Relaxed structures from a DFT study of the etch step (*GeH)(*Si)2SiF + HF(g) + H2O(g) → (*GeH)(*Si)SiF2 + *SiH + H2O(g) (HF breaking the Si-Si back bond, with H2O as the proton's relay) on Si0.5Ge0.5(100)-(2×1), with one H on each dimer atom

They can include metastable forms, forms that only their symmetry keeps from distorting, and reference structures, such as a clean host or a free molecule. Many lattices were held, and may come from another functional. Learned potentials proposed many of the starting structures, and made any amorphous part.

A slab (1 F, 28 Ge, 23 H and 28 Si atoms), relaxed in r2SCAN+rVV10 with the first 32 atoms held:
80
Lattice="11.0667 0 0 0 11.0667 0 0 0 25" pbc="T T F"
H 3.598 0.842 6.015
H 9.121 0.841 6.005
H 4.704 1.916 6.021
H 10.257 1.954 6.036
H 0.807 3.582 6.037
H 6.372 3.599 6.016
H 1.93 4.685 6.029
H 7.483 4.721 6.046
H 9.133 6.326 6.044
H 3.584 6.371 6
H 4.724 7.489 6.036
H 10.237 7.505 6.044
H 0.831 9.102 6.049
H 6.342 9.119 6.042
H 1.928 10.234 6.016
H 7.467 10.225 6.018
Ge 2.767 0 6.959
Ge 8.3 0 6.959
Si 0 2.767 6.959
Ge 5.533 2.767 6.959
Ge 2.767 5.533 6.959
Si 8.3 5.533 6.959
Si 0 8.3 6.959
Si 5.533 8.3 6.959
Si 1.383 1.383 8.343
Ge 6.917 1.383 8.343
Si 4.15 4.15 8.343
Ge 9.683 4.15 8.343
Si 1.383 6.917 8.343
Si 6.917 6.917 8.343
Ge 4.15 9.683 8.343
Ge 9.683 9.683 8.343
Si 2.722 2.808 9.675
Si 0.053 5.515 9.706
Ge 5.532 5.535 9.728
Ge 2.753 8.279 9.746
Si 8.257 8.301 9.689
Si 5.546 11.048 9.719
Ge 11.065 0.046 9.765
Ge 8.332 2.742 9.793
Ge 4.113 1.385 10.995
Ge 9.667 6.903 10.996
Si 1.365 4.127 11.135
Si 6.934 4.166 11.07
Si 1.397 9.704 11.065
Si 9.716 1.4 11.238
Ge 4.16 6.919 11.232
Ge 6.903 9.665 11.172
Ge 5.534 2.776 12.377
Si 8.279 5.544 12.369
Ge 11.058 8.329 12.381
Si 2.767 11.049 12.371
Si 0.036 2.768 12.583
Ge 2.725 5.487 12.625
Ge 8.335 11.059 12.642
Si 5.54 8.304 12.652
Si 1.456 1.295 13.826
Ge 6.825 1.435 13.947
Ge 9.632 4.238 13.866
Si 6.988 6.835 13.855
Ge 1.289 6.981 13.945
Si 9.766 9.609 13.93
Si 4.085 9.769 13.85
Ge 4.223 4.075 13.963
Si 4.993 0.447 15.127
Si 6.064 5.078 15.128
Ge 8.794 7.777 15.144
Ge 2.271 8.871 15.14
Si 0.511 10.589 15.062
Ge 3.258 2.173 15.164
Ge 7.776 3.321 15.178
Si 10.525 6.049 15.156
H 5.344 0.032 16.516
H 5.722 5.494 16.519
H 2.823 2.516 16.605
H 8.187 2.979 16.627
H 10.864 5.649 16.551
H 8.361 8.153 16.577
H 2.661 8.546 16.599
F 0.139 11.038 16.568

A slab (2 F, 28 Ge, 26 H, 1 O and 28 Si atoms), relaxed in r2SCAN+rVV10 with the first 32 atoms held:
85
Lattice="11.0667 0 0 0 11.0667 0 0 0 25" pbc="T T F"
H 3.598 0.842 6.015
H 9.121 0.841 6.005
H 4.704 1.916 6.021
H 10.257 1.954 6.036
H 0.807 3.582 6.037
H 6.372 3.599 6.016
H 1.93 4.685 6.029
H 7.483 4.721 6.046
H 9.133 6.326 6.044
H 3.584 6.371 6
H 4.724 7.489 6.036
H 10.237 7.505 6.044
H 0.831 9.102 6.049
H 6.342 9.119 6.042
H 1.928 10.234 6.016
H 7.467 10.225 6.018
Ge 2.767 0 6.959
Ge 8.3 0 6.959
Si 0 2.767 6.959
Ge 5.533 2.767 6.959
Ge 2.767 5.533 6.959
Si 8.3 5.533 6.959
Si 0 8.3 6.959
Si 5.533 8.3 6.959
Si 1.383 1.383 8.343
Ge 6.917 1.383 8.343
Si 4.15 4.15 8.343
Ge 9.683 4.15 8.343
Si 1.383 6.917 8.343
Si 6.917 6.917 8.343
Ge 4.15 9.683 8.343
Ge 9.683 9.683 8.343
Si 2.72 2.806 9.671
Si 0.051 5.514 9.705
Ge 5.534 5.532 9.726
Ge 2.753 8.279 9.747
Si 8.26 8.304 9.688
Si 5.553 11.048 9.718
Ge 11.064 0.046 9.769
Ge 8.333 2.74 9.797
Ge 4.115 1.385 10.987
Ge 9.669 6.906 10.995
Si 1.353 4.112 11.131
Si 6.933 4.165 11.073
Si 1.397 9.701 11.069
Si 9.713 1.394 11.247
Ge 4.164 6.919 11.226
Ge 6.925 9.681 11.174
Ge 5.533 2.77 12.377
Si 8.278 5.55 12.365
Ge 11.053 8.33 12.39
Si 2.778 11.047 12.365
Si 0.03 2.756 12.598
Ge 2.717 5.474 12.598
Si 5.557 8.314 12.628
Ge 8.352 11.064 12.678
Si 1.456 1.267 13.83
Si 6.986 6.852 13.84
Si 4.11 9.763 13.829
Ge 4.211 4.083 13.944
Ge 9.608 4.23 13.869
Ge 1.301 6.963 13.924
Ge 6.828 1.452 13.963
Si 9.794 9.611 13.97
Si 5.006 0.435 15.125
Ge 3.271 2.16 15.138
Si 6.027 5.121 15.107
Si 10.522 6.049 15.129
Ge 8.789 7.779 15.149
Ge 2.322 8.826 15.11
Si 0.578 10.542 15.093
Ge 7.722 3.369 15.187
F 9.643 1.273 15.582
H 10.163 1.828 16.2
H 5.338 0.025 16.52
H 5.665 5.552 16.49
H 10.874 5.636 16.53
H 2.84 2.499 16.597
H 8.362 8.124 16.592
H 2.731 8.482 16.561
H 8.079 3.109 16.666
F 0.441 10.906 16.666
H 10.959 3.676 16.81
H 0.877 2.495 17.004
O 11.008 2.74 17.056

A slab (2 F, 28 Ge, 26 H, 1 O and 28 Si atoms), relaxed in r2SCAN+rVV10 with the first 32 atoms held:
85
Lattice="11.0667 0 0 0 11.0667 0 0 0 25" pbc="T T F"
H 3.598 0.842 6.015
H 9.121 0.841 6.005
H 4.704 1.916 6.021
H 10.257 1.954 6.036
H 0.807 3.582 6.037
H 6.372 3.599 6.016
H 1.93 4.685 6.029
H 7.483 4.721 6.046
H 9.133 6.326 6.044
H 3.584 6.371 6
H 4.724 7.489 6.036
H 10.237 7.505 6.044
H 0.831 9.102 6.049
H 6.342 9.119 6.042
H 1.928 10.234 6.016
H 7.467 10.225 6.018
Ge 2.767 0 6.959
Ge 8.3 0 6.959
Si 0 2.767 6.959
Ge 5.533 2.767 6.959
Ge 2.767 5.533 6.959
Si 8.3 5.533 6.959
Si 0 8.3 6.959
Si 5.533 8.3 6.959
Si 1.383 1.383 8.343
Ge 6.917 1.383 8.343
Si 4.15 4.15 8.343
Ge 9.683 4.15 8.343
Si 1.383 6.917 8.343
Si 6.917 6.917 8.343
Ge 4.15 9.683 8.343
Ge 9.683 9.683 8.343
Si 2.729 2.801 9.666
Si 0.043 5.54 9.697
Ge 5.528 5.534 9.723
Ge 2.743 8.28 9.749
Si 8.263 8.303 9.697
Si 5.567 11.04 9.727
Ge 11.063 0.042 9.767
Ge 8.335 2.728 9.792
Ge 4.123 1.374 10.987
Ge 9.672 6.922 11.023
Si 1.371 4.154 11.083
Si 6.933 4.156 11.052
Si 1.379 9.696 11.078
Si 9.731 1.399 11.248
Ge 4.155 6.923 11.225
Ge 6.941 9.671 11.206
Si 8.265 5.534 12.349
Ge 5.546 2.759 12.367
Ge 0 8.334 12.449
Si 2.756 11.05 12.356
Si 0.042 2.834 12.521
Ge 2.73 5.462 12.601
Si 5.527 8.312 12.642
Ge 8.395 11.059 12.717
Si 1.495 1.411 13.721
Ge 9.621 4.23 13.845
Si 6.933 6.796 13.813
Si 4.069 9.778 13.839
Ge 4.211 4.044 13.945
Ge 6.822 1.42 13.958
Ge 1.292 6.911 13.955
Si 9.766 9.543 14.065
H 0.53 0.51 14.419
Si 4.975 0.447 15.129
Si 6.028 5.062 15.107
Ge 8.701 7.685 15.132
Ge 3.245 2.171 15.173
Ge 7.758 3.328 15.156
Si 10.487 6.014 15.161
Ge 2.425 8.687 15.194
Si 0.346 9.772 15.794
O 0.082 2.839 16.369
H 5.323 0.019 16.515
H 5.693 5.493 16.495
H 3.023 8.177 16.526
H 0.182 1.913 16.63
H 2.818 2.523 16.607
H 8.159 3.01 16.621
H 10.807 5.62 16.56
H 8.239 8.026 16.563
F 0.439 0.042 16.699
H 10.355 3.138 16.827
F 10.924 8.735 16.931

A slab (2 F, 28 Ge, 26 H, 1 O and 28 Si atoms), relaxed in r2SCAN+rVV10 with the first 32 atoms held:
85
Lattice="11.0667 0 0 0 11.0667 0 0 0 25" pbc="T T F"
H 3.598 0.842 6.015
H 9.121 0.841 6.005
H 4.704 1.916 6.021
H 10.257 1.954 6.036
H 0.807 3.582 6.037
H 6.372 3.599 6.016
H 1.93 4.685 6.029
H 7.483 4.721 6.046
H 9.133 6.326 6.044
H 3.584 6.371 6
H 4.724 7.489 6.036
H 10.237 7.505 6.044
H 0.831 9.102 6.049
H 6.342 9.119 6.042
H 1.928 10.234 6.016
H 7.467 10.225 6.018
Ge 2.767 0 6.959
Ge 8.3 0 6.959
Si 0 2.767 6.959
Ge 5.533 2.767 6.959
Ge 2.767 5.533 6.959
Si 8.3 5.533 6.959
Si 0 8.3 6.959
Si 5.533 8.3 6.959
Si 1.383 1.383 8.343
Ge 6.917 1.383 8.343
Si 4.15 4.15 8.343
Ge 9.683 4.15 8.343
Si 1.383 6.917 8.343
Si 6.917 6.917 8.343
Ge 4.15 9.683 8.343
Ge 9.683 9.683 8.343
Si 2.723 2.806 9.672
Si 0.052 5.516 9.706
Ge 5.534 5.533 9.727
Ge 2.754 8.279 9.746
Si 8.258 8.301 9.689
Si 5.55 11.046 9.719
Ge 11.064 0.045 9.766
Ge 8.332 2.74 9.794
Ge 4.117 1.386 10.991
Ge 9.668 6.906 10.999
Si 1.365 4.124 11.13
Si 6.933 4.164 11.07
Si 1.395 9.7 11.065
Si 9.709 1.39 11.24
Ge 4.165 6.92 11.23
Ge 6.911 9.668 11.175
Ge 5.541 2.768 12.379
Si 8.278 5.544 12.366
Ge 11.048 8.339 12.391
Si 2.773 11.045 12.362
Si 0.033 2.76 12.573
Ge 2.727 5.484 12.614
Si 5.549 8.305 12.649
Ge 8.337 11.056 12.663
Si 1.46 1.294 13.812
Si 4.097 9.773 13.843
Ge 9.635 4.231 13.856
Si 6.995 6.839 13.856
Ge 1.288 6.971 13.931
Ge 6.819 1.422 13.962
Ge 4.219 4.073 13.951
Si 9.758 9.607 13.965
Si 0.545 10.569 15.04
Si 4.985 0.446 15.14
Si 6.054 5.086 15.117
Si 10.529 6.036 15.146
Ge 2.293 8.849 15.119
Ge 3.255 2.172 15.153
Ge 7.763 3.328 15.157
Ge 8.8 7.761 15.161
F 8.11 10.882 16.232
H 5.301 0.037 16.535
H 5.718 5.493 16.513
H 10.879 5.621 16.537
H 2.804 2.523 16.59
H 8.167 3.036 16.628
H 8.372 8.095 16.602
H 2.669 8.541 16.587
F 0.264 11.031 16.588
H 8.509 0.247 17.008
H 10.185 0.757 17.826
H 9.157 1.89 18.013
O 9.282 0.94 18.129

A slab (2 F, 28 Ge, 26 H, 1 O and 28 Si atoms), relaxed in r2SCAN+rVV10 with the first 32 atoms held:
85
Lattice="11.0667 0 0 0 11.0667 0 0 0 25" pbc="T T F"
H 3.598 0.842 6.015
H 9.121 0.841 6.005
H 4.704 1.916 6.021
H 10.257 1.954 6.036
H 0.807 3.582 6.037
H 6.372 3.599 6.016
H 1.93 4.685 6.029
H 7.483 4.721 6.046
H 9.133 6.326 6.044
H 3.584 6.371 6
H 4.724 7.489 6.036
H 10.237 7.505 6.044
H 0.831 9.102 6.049
H 6.342 9.119 6.042
H 1.928 10.234 6.016
H 7.467 10.225 6.018
Ge 2.767 0 6.959
Ge 8.3 0 6.959
Si 0 2.767 6.959
Ge 5.533 2.767 6.959
Ge 2.767 5.533 6.959
Si 8.3 5.533 6.959
Si 0 8.3 6.959
Si 5.533 8.3 6.959
Si 1.383 1.383 8.343
Ge 6.917 1.383 8.343
Si 4.15 4.15 8.343
Ge 9.683 4.15 8.343
Si 1.383 6.917 8.343
Si 6.917 6.917 8.343
Ge 4.15 9.683 8.343
Ge 9.683 9.683 8.343
Si 2.72 2.806 9.671
Si 0.052 5.515 9.705
Ge 5.537 5.53 9.727
Ge 2.753 8.279 9.746
Si 8.26 8.302 9.688
Si 5.551 11.048 9.718
Ge 11.065 0.046 9.768
Ge 8.334 2.74 9.796
Ge 4.115 1.387 10.986
Ge 9.668 6.904 10.998
Si 1.358 4.118 11.13
Si 6.936 4.164 11.075
Si 1.396 9.701 11.067
Si 9.715 1.396 11.245
Ge 4.165 6.918 11.226
Ge 6.922 9.678 11.172
Ge 5.539 2.764 12.376
Si 8.284 5.542 12.371
Ge 11.048 8.337 12.389
Si 2.774 11.05 12.364
Si 0.032 2.761 12.594
Ge 2.72 5.477 12.602
Si 5.559 8.311 12.631
Ge 8.347 -0.001 12.669
Si 1.463 1.286 13.831
Si 6.996 6.851 13.842
Si 4.115 9.773 13.825
Ge 4.212 4.074 13.94
Ge 9.625 4.231 13.883
Ge 1.285 6.957 13.921
Ge 6.828 1.44 13.967
Si 9.774 9.615 13.968
Si 0.588 10.527 15.043
Si 5 0.442 15.133
Si 6.034 5.111 15.096
Ge 2.33 8.816 15.09
Ge 3.266 2.17 15.158
Ge 7.731 3.359 15.174
Si 10.527 6.045 15.157
Ge 8.796 7.776 15.157
F 8.552 0.313 16.434
H 5.33 0.017 16.523
H 5.686 5.525 16.488
H 2.823 2.518 16.6
H 10.881 5.648 16.552
H 8.357 8.135 16.591
H 2.701 8.515 16.561
F 0.392 10.897 16.627
H 8.057 3.09 16.656
H 9.113 0.973 16.849
O 10.214 1.989 17.427
H 10.966 1.383 17.498
H 10.075 2.376 18.296

A slab (2 F, 28 Ge, 26 H, 1 O and 28 Si atoms), relaxed in r2SCAN+rVV10 with the first 32 atoms held:
85
Lattice="11.0667 0 0 0 11.0667 0 0 0 25" pbc="T T F"
H 3.598 0.842 6.015
H 9.121 0.841 6.005
H 4.704 1.916 6.021
H 10.257 1.954 6.036
H 0.807 3.582 6.037
H 6.372 3.599 6.016
H 1.93 4.685 6.029
H 7.483 4.721 6.046
H 9.133 6.326 6.044
H 3.584 6.371 6
H 4.724 7.489 6.036
H 10.237 7.505 6.044
H 0.831 9.102 6.049
H 6.342 9.119 6.042
H 1.928 10.234 6.016
H 7.467 10.225 6.018
Ge 2.767 0 6.959
Ge 8.3 0 6.959
Si 0 2.767 6.959
Ge 5.533 2.767 6.959
Ge 2.767 5.533 6.959
Si 8.3 5.533 6.959
Si 0 8.3 6.959
Si 5.533 8.3 6.959
Si 1.383 1.383 8.343
Ge 6.917 1.383 8.343
Si 4.15 4.15 8.343
Ge 9.683 4.15 8.343
Si 1.383 6.917 8.343
Si 6.917 6.917 8.343
Ge 4.15 9.683 8.343
Ge 9.683 9.683 8.343
Si 2.723 2.807 9.672
Si 0.052 5.517 9.706
Ge 5.535 5.533 9.727
Ge 2.754 8.278 9.746
Si 8.258 8.302 9.689
Si 5.549 11.047 9.719
Ge 11.064 0.045 9.766
Ge 8.332 2.74 9.794
Ge 4.117 1.388 10.992
Ge 9.669 6.909 10.999
Si 1.366 4.125 11.13
Si 6.935 4.165 11.071
Si 1.397 9.702 11.065
Si 9.71 1.391 11.239
Ge 4.166 6.92 11.229
Ge 6.912 9.669 11.174
Ge 5.542 2.77 12.38
Si 8.28 5.544 12.366
Ge 11.051 8.341 12.391
Si 2.775 11.046 12.363
Si 0.035 2.76 12.573
Ge 2.73 5.485 12.614
Si 5.551 8.305 12.649
Ge 8.339 11.055 12.662
Si 1.461 1.294 13.814
Si 4.1 9.773 13.842
Ge 9.638 4.231 13.855
Si 6.998 6.839 13.857
Ge 1.291 6.972 13.929
Ge 6.822 1.424 13.96
Ge 4.222 4.075 13.954
Si 9.76 9.607 13.964
Si 0.545 10.57 15.041
Si 4.989 0.447 15.138
Si 6.059 5.086 15.12
Si 10.534 6.036 15.145
Ge 2.294 8.85 15.118
Ge 3.257 2.172 15.155
Ge 7.768 3.328 15.158
Ge 8.804 7.761 15.162
F 8.106 10.866 16.201
H 5.306 0.037 16.533
H 5.724 5.493 16.516
H 10.886 5.623 16.536
H 2.807 2.522 16.592
H 8.177 3.031 16.627
H 8.378 8.094 16.603
H 2.669 8.542 16.586
F 0.258 11.031 16.589
H 8.496 0.206 16.996
H 10.156 0.693 17.846
H 9.123 1.82 18.041
O 9.249 0.869 18.142

A slab (2 F, 28 Ge, 24 H and 28 Si atoms), relaxed in r2SCAN+rVV10 with the first 32 atoms held:
82
Lattice="11.0667 0 0 0 11.0667 0 0 0 25" pbc="T T F"
H 3.598 0.842 6.015
H 9.121 0.841 6.005
H 4.704 1.916 6.021
H 10.257 1.954 6.036
H 0.807 3.582 6.037
H 6.372 3.599 6.016
H 1.93 4.685 6.029
H 7.483 4.721 6.046
H 9.133 6.326 6.044
H 3.584 6.371 6
H 4.724 7.489 6.036
H 10.237 7.505 6.044
H 0.831 9.102 6.049
H 6.342 9.119 6.042
H 1.928 10.234 6.016
H 7.467 10.225 6.018
Ge 2.767 0 6.959
Ge 8.3 0 6.959
Si 0 2.767 6.959
Ge 5.533 2.767 6.959
Ge 2.767 5.533 6.959
Si 8.3 5.533 6.959
Si 0 8.3 6.959
Si 5.533 8.3 6.959
Si 1.383 1.383 8.343
Ge 6.917 1.383 8.343
Si 4.15 4.15 8.343
Ge 9.683 4.15 8.343
Si 1.383 6.917 8.343
Si 6.917 6.917 8.343
Ge 4.15 9.683 8.343
Ge 9.683 9.683 8.343
Si 2.722 2.8 9.686
Si 0.062 5.491 9.709
Ge 5.531 5.54 9.726
Ge 2.752 8.293 9.748
Si 8.261 8.296 9.682
Si 5.519 11.058 9.712
Ge 0.002 0.05 9.767
Ge 8.347 2.742 9.79
Ge 4.09 1.375 11.029
Ge 9.675 6.886 10.977
Si 6.949 4.172 11.052
Si 1.408 9.727 11.08
Ge 6.87 9.66 11.124
Si 9.726 1.4 11.247
Si 1.363 4.094 11.167
Ge 4.154 6.932 11.226
Ge 5.549 2.79 12.349
Ge 11.064 8.322 12.34
Si 8.291 5.542 12.363
Si 2.75 11.05 12.456
Ge 8.267 0.003 12.561
Ge 2.718 5.505 12.612
Si 5.55 8.311 12.642
Si 0.044 2.725 12.664
Si 7.01 6.851 13.842
Si 9.649 9.56 13.765
Ge 6.834 1.454 13.924
Ge 4.276 4.14 13.908
Ge 9.637 4.247 13.879
Ge 1.274 6.999 13.932
Si 4.128 9.771 13.882
Si 1.517 1.309 13.994
H 10.593 10.479 14.456
Si 5.03 0.488 15.139
Si 6.09 5.108 15.112
Ge 8.792 7.805 15.135
Ge 3.371 2.293 15.163
Ge 7.779 3.332 15.174
Si 10.518 6.073 15.16
Ge 2.414 8.733 15.208
Si 1.228 10.775 15.78
H 5.41 0.09 16.523
H 5.72 5.516 16.498
H 2.979 8.184 16.538
H 8.354 8.235 16.548
H 2.992 2.712 16.595
H 8.175 2.974 16.623
H 10.866 5.686 16.557
F 10.948 10.689 16.644
F 2.244 0.213 16.931

A slab (2 F, 28 Ge, 24 H and 28 Si atoms), relaxed in r2SCAN+rVV10 with the first 32 atoms held:
82
Lattice="11.0667 0 0 0 11.0667 0 0 0 25" pbc="T T F"
H 3.598 0.842 6.015
H 9.121 0.841 6.005
H 4.704 1.916 6.021
H 10.257 1.954 6.036
H 0.807 3.582 6.037
H 6.372 3.599 6.016
H 1.93 4.685 6.029
H 7.483 4.721 6.046
H 9.133 6.326 6.044
H 3.584 6.371 6
H 4.724 7.489 6.036
H 10.237 7.505 6.044
H 0.831 9.102 6.049
H 6.342 9.119 6.042
H 1.928 10.234 6.016
H 7.467 10.225 6.018
Ge 2.767 0 6.959
Ge 8.3 0 6.959
Si 0 2.767 6.959
Ge 5.533 2.767 6.959
Ge 2.767 5.533 6.959
Si 8.3 5.533 6.959
Si 0 8.3 6.959
Si 5.533 8.3 6.959
Si 1.383 1.383 8.343
Ge 6.917 1.383 8.343
Si 4.15 4.15 8.343
Ge 9.683 4.15 8.343
Si 1.383 6.917 8.343
Si 6.917 6.917 8.343
Ge 4.15 9.683 8.343
Ge 9.683 9.683 8.343
Si 2.729 2.801 9.665
Si 0.043 5.541 9.695
Ge 5.53 5.533 9.726
Ge 2.744 8.277 9.748
Si 8.263 8.301 9.699
Si 5.569 11.037 9.726
Ge 11.063 0.04 9.766
Ge 8.333 2.727 9.791
Ge 4.124 1.37 10.982
Ge 9.673 6.921 11.026
Si 1.374 4.159 11.078
Si 6.931 4.151 11.055
Si 1.378 9.691 11.075
Si 9.723 1.392 11.245
Ge 4.158 6.924 11.227
Ge 6.94 9.667 11.209
Si 8.263 5.533 12.348
Si 2.761 11.04 12.347
Ge 5.542 2.753 12.37
Si 0.038 2.834 12.5
Ge 0 8.334 12.452
Ge 2.732 5.465 12.602
Si 5.528 8.311 12.65
Ge 8.391 11.051 12.724
Si 1.486 1.402 13.69
Ge 9.616 4.222 13.836
Si 6.935 6.789 13.821
Si 4.06 9.774 13.849
Ge 4.21 4.041 13.947
Ge 6.817 1.419 13.964
Ge 1.295 6.914 13.957
Si 9.769 9.539 14.072
H 0.502 0.515 14.374
Si 4.962 0.449 15.134
Si 6.035 5.049 15.112
Ge 8.709 7.676 15.139
Ge 3.219 2.168 15.159
Ge 7.768 3.314 15.169
Si 10.496 6.001 15.156
Ge 2.406 8.697 15.207
Si 0.333 9.807 15.812
H 5.302 0.03 16.524
H 5.696 5.484 16.498
H 10.829 5.576 16.544
H 3.016 8.181 16.531
F 0.428 0.104 16.643
H 2.751 2.53 16.582
H 8.196 2.99 16.618
H 8.247 8.014 16.57
F 10.909 8.786 16.96
